Relaxed point defects in La3Al5O12 (Ia-3d)

Each is one defect in a periodic cell, named by the atoms that it adds and removes. Nearby atoms may have rearranged, and its site needn't be the most stable one. Unless it was free, the lattice is the bulk crystal's, which may come from another functional.

One O vacancy (Al20La12O47), relaxed in r2SCAN:
79
Lattice="6.2003 6.2003 -6.2003 6.2003 6.2003 6.2003 6.2003 -6.2003 -6.2003" pbc="T T T"
O 11.976 0.558 -10.586
Al 10.844 0.004 -9.324
O 13.678 2.54 -8.874
O 9.728 1.276 -8.744
Al 12.408 3.092 -7.743
O 8.75 3.524 -7.472
O 8.033 -0.421 -6.743
O 6.756 -4.375 -6.62
O 11.862 1.808 -6.602
O 12.955 4.373 -6.621
Al 9.309 -1.546 -6.191
Al 6.198 0.002 -6.197
La 9.293 1.555 -6.192
Al 9.303 4.654 -6.201
La 15.506 4.65 -6.203
Al 12.404 6.201 -6.197
O 6.756 1.825 -5.776
O 10.598 -0.414 -5.639
O 8.027 5.778 -5.645
O 14.225 6.625 -5.642
O 8.753 -2.674 -4.921
O 14.939 2.674 -4.919
O 9.855 3.529 -4.922
Al 6.201 3.1 -4.652
La 6.202 -3.095 -4.648
La 12.402 3.115 -4.639
O 6.622 -0.551 -4.375
O 11.979 5.645 -4.371
O 8.879 1.277 -3.65
O 15.919 4.926 -3.662
O 9.728 7.475 -3.651
O 4.926 2.553 -3.529
O 7.48 3.652 -3.527
O 13.678 8.756 -3.529
Al 3.099 -3.093 -3.098
La 4.636 -0.007 -3.09
Al 7.752 -0.002 -3.1
La 10.862 -0.001 -3.088
Al 3.104 3.102 -3.095
Al 9.302 3.1 -3.095
La 7.757 6.192 -3.127
Al 10.853 6.202 -3.093
La 13.953 6.209 -3.09
Al 9.303 9.296 -3.098
O 4.927 -2.558 -2.662
O 11.123 2.545 -2.674
O 13.68 3.661 -2.67
O 8.88 -1.277 -2.549
O 2.709 1.29 -2.525
O 9.726 4.924 -2.544
O 5.769 5.638 -1.858
O 6.629 0.549 -1.819
O 11.98 6.753 -1.819
La 6.203 3.071 -1.559
La 12.407 9.313 -1.55
Al 12.404 3.095 -1.549
O 8.747 2.679 -1.272
O 3.666 3.543 -1.272
O 9.847 8.87 -1.274
O 10.576 0.43 -0.554
O 4.382 -0.424 -0.544
O 8.001 6.623 -0.545
O 11.849 4.375 -0.424
Al 6.174 6.17 -0.098
La 3.098 1.555 -0.013
Al 9.3 1.55 0.002
La 9.298 4.654 0.017
Al 9.289 7.748 0.004
O 5.653 1.825 0.429
O 6.736 4.39 0.412
O 11.847 10.579 0.43
O 10.571 6.626 0.55
O 9.855 2.674 1.28
Al 6.198 3.109 1.549
O 8.881 4.932 2.548
O 4.923 3.655 2.677
Al 7.704 6.264 3.034
O 6.619 5.64 4.386
Al 6.202 6.202 6.194
